Relaxed surfaces of Fe4Ni5 (I4/mmm)

Miller indices refer to the conventional cell with roughly a = 7.7 Å, c = 3.5 Å. A slab's termination, or an adsorbate's site, needn't be the most stable one. Unless it was free, the lattice is the bulk crystal's, which may come from another functional.

A (301) slab with Cl added as an adsorbate (1 Cl, 20 Fe and 25 Ni atoms, net moment 73.9 μB), relaxed in RPBE with the first 27 atoms held:
46
Lattice="7.5936 0 0 3.6531 6.6571 0 0 0 22.5269" pbc="T T F"
Fe 8.615 5.099 5.787
Fe 1.221 0.723 5.91
Ni 3.71 0.688 5.917
Fe 6.202 0.697 5.892
Ni 2.388 2.921 5.917
Ni 4.909 2.906 5.893
Ni 7.427 2.906 5.878
Fe 3.595 5.102 5.892
Ni 6.121 5.113 5.878
Ni 2.447 1.449 7.949
Ni 4.974 1.449 7.948
Ni 7.52 1.431 7.937
Fe 8.751 3.624 7.906
Ni 3.663 3.663 7.948
Fe 6.168 3.651 7.866
Ni 4.872 5.904 7.937
Fe 7.387 5.928 7.906
Fe 9.953 5.891 7.975
Ni 0 0 10.013
Ni 2.528 0.004 10.004
Ni 1.22 2.214 10.004
Fe 3.731 2.209 10.007
Fe 6.305 2.177 10.013
Fe 7.515 4.448 10.02
Ni 10.027 4.443 10.023
Fe 4.942 4.48 10.013
Ni 8.719 6.653 10.023
Fe 3.843 0.736 12.129
Fe 1.281 0.77 12.057
Ni 6.375 0.758 12.09
Fe 2.485 3.025 12.149
Fe 5.078 3.012 12.149
Ni 7.586 2.984 12.091
Ni 3.72 5.227 12.077
Ni 6.28 5.208 12.062
Ni 8.799 5.189 12.095
Ni 5.112 1.565 14.13
Ni 3.832 3.765 14.125
Ni 6.313 3.78 14.104
Fe 5.04 5.953 14.088
Ni 7.519 5.998 14.102
Fe 10.021 5.963 14.103
Fe 7.628 1.552 14.187
Ni 8.841 3.802 14.169
Fe 2.652 1.551 14.347
Cl 8.831 2.4 16.096

A (301) slab with Cl added as an adsorbate (1 Cl, 20 Fe and 25 Ni atoms, net moment 73.9 μB), relaxed in RPBE with the first 27 atoms held:
46
Lattice="7.5936 0 0 3.6531 6.6571 0 0 0 22.5269" pbc="T T F"
Fe 8.615 5.099 5.787
Fe 1.221 0.723 5.91
Ni 3.71 0.688 5.917
Fe 6.202 0.697 5.892
Ni 2.388 2.921 5.917
Ni 4.909 2.906 5.893
Ni 7.427 2.906 5.878
Fe 3.595 5.102 5.892
Ni 6.121 5.113 5.878
Ni 2.447 1.449 7.949
Ni 4.974 1.449 7.948
Ni 7.52 1.431 7.937
Fe 8.751 3.624 7.906
Ni 3.663 3.663 7.948
Fe 6.168 3.651 7.866
Ni 4.872 5.904 7.937
Fe 7.387 5.928 7.906
Fe 9.953 5.891 7.975
Ni 0 0 10.013
Ni 2.528 0.004 10.004
Ni 1.22 2.214 10.004
Fe 3.731 2.209 10.007
Fe 6.305 2.177 10.013
Fe 7.515 4.448 10.02
Ni 10.027 4.443 10.023
Fe 4.942 4.48 10.013
Ni 8.719 6.653 10.023
Fe 3.844 0.736 12.127
Fe 1.287 0.762 12.078
Ni 6.379 0.756 12.09
Fe 2.494 3.016 12.127
Fe 5.085 3.01 12.146
Ni 7.585 2.981 12.078
Ni 3.731 5.229 12.09
Ni 6.262 5.216 12.078
Ni 8.795 5.206 12.059
Ni 5.115 1.55 14.129
Ni 3.819 3.738 14.129
Ni 6.336 3.751 14.113
Ni 8.859 3.757 14.086
Fe 10.017 5.929 14.082
Ni 7.555 5.959 14.086
Fe 7.61 1.575 14.207
Fe 5.041 5.914 14.207
Fe 2.652 1.57 14.34
Cl 1.237 0.732 16.135

A (301) slab with Cl added as an adsorbate (1 Cl, 20 Fe and 25 Ni atoms, net moment 73.8 μB), relaxed in RPBE with the first 27 atoms held:
46
Lattice="7.5936 0 0 3.6531 6.6571 0 0 0 22.5269" pbc="T T F"
Fe 8.615 5.099 5.787
Fe 1.221 0.723 5.91
Ni 3.71 0.688 5.917
Fe 6.202 0.697 5.892
Ni 2.388 2.921 5.917
Ni 4.909 2.906 5.893
Ni 7.427 2.906 5.878
Fe 3.595 5.102 5.892
Ni 6.121 5.113 5.878
Ni 2.447 1.449 7.949
Ni 4.974 1.449 7.948
Ni 7.52 1.431 7.937
Fe 8.751 3.624 7.906
Ni 3.663 3.663 7.948
Fe 6.168 3.651 7.866
Ni 4.872 5.904 7.937
Fe 7.387 5.928 7.906
Fe 9.953 5.891 7.975
Ni 0 0 10.013
Ni 2.528 0.004 10.004
Ni 1.22 2.214 10.004
Fe 3.731 2.209 10.007
Fe 6.305 2.177 10.013
Fe 7.515 4.448 10.02
Ni 10.027 4.443 10.023
Fe 4.942 4.48 10.013
Ni 8.719 6.653 10.023
Fe 3.859 0.717 12.094
Ni 6.378 0.742 12.101
Fe 1.286 0.761 12.063
Fe 2.486 3.038 12.094
Fe 5.079 3.007 12.131
Ni 7.579 2.977 12.08
Ni 3.719 5.235 12.101
Ni 6.256 5.213 12.08
Ni 8.799 5.208 12.083
Ni 5.076 1.551 14.104
Ni 3.802 3.704 14.104
Ni 6.315 3.738 14.107
Ni 8.842 3.719 14.089
Ni 7.514 5.962 14.089
Fe 2.607 1.543 14.194
Fe 7.613 1.549 14.225
Fe 5.02 5.929 14.225
Fe 9.996 5.917 14.203
Cl 0.012 0.007 16.123

A (301) slab with OH added as an adsorbate (20 Fe, 1 H, 25 Ni and 1 O atoms, net moment 74.1 μB), relaxed in RPBE with the first 27 atoms held:
47
Lattice="7.5936 0 0 3.6531 6.6571 0 0 0 22.5269" pbc="T T F"
Fe 8.615 5.099 5.787
Fe 1.221 0.723 5.91
Ni 3.71 0.688 5.917
Fe 6.202 0.697 5.892
Ni 2.388 2.921 5.917
Ni 4.909 2.906 5.893
Ni 7.427 2.906 5.878
Fe 3.595 5.102 5.892
Ni 6.121 5.113 5.878
Ni 2.447 1.449 7.949
Ni 4.974 1.449 7.948
Ni 7.52 1.431 7.937
Fe 8.751 3.624 7.906
Ni 3.663 3.663 7.948
Fe 6.168 3.651 7.866
Ni 4.872 5.904 7.937
Fe 7.387 5.928 7.906
Fe 9.953 5.891 7.975
Ni 0 0 10.013
Ni 2.528 0.004 10.004
Ni 1.22 2.214 10.004
Fe 3.731 2.209 10.007
Fe 6.305 2.177 10.013
Fe 7.515 4.448 10.02
Ni 10.027 4.443 10.023
Fe 4.942 4.48 10.013
Ni 8.719 6.653 10.023
Ni 8.794 5.206 12.05
Fe 3.849 0.738 12.12
Fe 1.285 0.76 12.095
Ni 6.377 0.76 12.088
Fe 2.499 3.019 12.12
Fe 5.089 3.012 12.147
Ni 7.588 2.978 12.082
Ni 3.734 5.225 12.088
Ni 6.261 5.219 12.082
Ni 5.115 1.55 14.135
Ni 3.819 3.738 14.135
Ni 6.34 3.753 14.119
Ni 8.859 3.759 14.082
Fe 10.012 5.926 14.062
Ni 7.558 5.958 14.082
Fe 7.582 1.587 14.229
Fe 5.039 5.883 14.229
Fe 2.672 1.581 14.331
O 1.283 0.759 15.611
H 1.264 0.748 16.581

A (301) slab with OH added as an adsorbate (20 Fe, 1 H, 25 Ni and 1 O atoms, net moment 73.9 μB), relaxed in RPBE with the first 27 atoms held:
47
Lattice="7.5936 0 0 3.6531 6.6571 0 0 0 22.5269" pbc="T T F"
Fe 8.615 5.099 5.787
Fe 1.221 0.723 5.91
Ni 3.71 0.688 5.917
Fe 6.202 0.697 5.892
Ni 2.388 2.921 5.917
Ni 4.909 2.906 5.893
Ni 7.427 2.906 5.878
Fe 3.595 5.102 5.892
Ni 6.121 5.113 5.878
Ni 2.447 1.449 7.949
Ni 4.974 1.449 7.948
Ni 7.52 1.431 7.937
Fe 8.751 3.624 7.906
Ni 3.663 3.663 7.948
Fe 6.168 3.651 7.866
Ni 4.872 5.904 7.937
Fe 7.387 5.928 7.906
Fe 9.953 5.891 7.975
Ni 0 0 10.013
Ni 2.528 0.004 10.004
Ni 1.22 2.214 10.004
Fe 3.731 2.209 10.007
Fe 6.305 2.177 10.013
Fe 7.515 4.448 10.02
Ni 10.027 4.443 10.023
Fe 4.942 4.48 10.013
Ni 8.719 6.653 10.023
Fe 3.861 0.718 12.089
Ni 6.378 0.744 12.098
Fe 1.28 0.758 12.073
Fe 2.487 3.039 12.089
Fe 5.086 3.011 12.129
Ni 7.585 2.978 12.085
Ni 3.72 5.233 12.098
Ni 6.259 5.217 12.085
Ni 8.799 5.208 12.081
Ni 5.08 1.559 14.098
Ni 3.811 3.704 14.098
Ni 6.323 3.743 14.116
Ni 8.85 3.725 14.099
Ni 7.524 5.967 14.099
Fe 2.627 1.555 14.173
Fe 7.619 1.589 14.231
Fe 5.058 5.915 14.231
Fe 9.981 5.908 14.192
O 0.027 0.016 15.584
H 0 0 16.554

A (301) slab with OH added as an adsorbate (20 Fe, 1 H, 25 Ni and 1 O atoms, net moment 74 μB), relaxed in RPBE with the first 27 atoms held:
47
Lattice="7.5936 0 0 3.6531 6.6571 0 0 0 22.5269" pbc="T T F"
Fe 8.615 5.099 5.787
Fe 1.221 0.723 5.91
Ni 3.71 0.688 5.917
Fe 6.202 0.697 5.892
Ni 2.388 2.921 5.917
Ni 4.909 2.906 5.893
Ni 7.427 2.906 5.878
Fe 3.595 5.102 5.892
Ni 6.121 5.113 5.878
Ni 2.447 1.449 7.949
Ni 4.974 1.449 7.948
Ni 7.52 1.431 7.937
Fe 8.751 3.624 7.906
Ni 3.663 3.663 7.948
Fe 6.168 3.651 7.866
Ni 4.872 5.904 7.937
Fe 7.387 5.928 7.906
Fe 9.953 5.891 7.975
Ni 0 0 10.013
Ni 2.528 0.004 10.004
Ni 1.22 2.214 10.004
Fe 3.731 2.209 10.007
Fe 6.305 2.177 10.013
Fe 7.515 4.448 10.02
Ni 10.027 4.443 10.023
Fe 4.942 4.48 10.013
Ni 8.719 6.653 10.023
Fe 1.292 0.749 12.064
Ni 6.37 0.748 12.07
Fe 2.492 3.012 12.135
Fe 5.081 3.008 12.147
Ni 7.588 3.002 12.058
Ni 3.73 5.223 12.09
Ni 6.265 5.216 12.092
Ni 8.782 5.218 12.094
Fe 3.847 0.727 12.152
Ni 5.151 1.556 14.122
Fe 7.641 1.56 14.074
Ni 3.836 3.735 14.14
Ni 6.355 3.712 14.102
Ni 8.872 3.712 14.107
Fe 10.043 5.923 14.104
Fe 5.019 5.909 14.21
Ni 7.601 5.923 14.169
Fe 2.637 1.606 14.354
O 6.297 6.653 15.607
H 6.369 6.539 16.567

A (301) slab (20 Fe and 25 Ni atoms, net moment 73.8 μB), relaxed in RPBE with the first 27 atoms held:
45
Lattice="7.5936 0 0 3.6531 6.6571 0 0 0 22.5269" pbc="T T F"
Fe 8.615 5.099 5.787
Fe 1.221 0.723 5.91
Ni 3.71 0.688 5.917
Fe 6.202 0.697 5.892
Ni 2.388 2.921 5.917
Ni 4.909 2.906 5.893
Ni 7.427 2.906 5.878
Fe 3.595 5.102 5.892
Ni 6.121 5.113 5.878
Ni 2.447 1.449 7.949
Ni 4.974 1.449 7.948
Ni 7.52 1.431 7.937
Fe 8.751 3.624 7.906
Ni 3.663 3.663 7.948
Fe 6.168 3.651 7.866
Ni 4.872 5.904 7.937
Fe 7.387 5.928 7.906
Fe 9.953 5.891 7.975
Ni 0 0 10.013
Ni 2.528 0.004 10.004
Ni 1.22 2.214 10.004
Fe 3.731 2.209 10.007
Fe 6.305 2.177 10.013
Fe 7.515 4.448 10.02
Ni 10.027 4.443 10.023
Fe 4.942 4.48 10.013
Ni 8.719 6.653 10.023
Fe 3.859 0.727 12.123
Fe 1.291 0.764 12.052
Ni 6.374 0.751 12.091
Fe 2.494 3.034 12.123
Ni 7.582 2.992 12.08
Ni 3.725 5.227 12.091
Ni 6.27 5.208 12.08
Ni 8.795 5.206 12.077
Fe 5.081 3.007 12.164
Ni 5.119 1.542 14.15
Fe 7.647 1.55 14.139
Ni 3.815 3.746 14.15
Ni 6.332 3.748 14.134
Ni 8.853 3.728 14.11
Fe 10.014 5.928 14.115
Fe 5.037 5.958 14.139
Ni 7.527 5.968 14.11
Fe 2.625 1.554 14.252
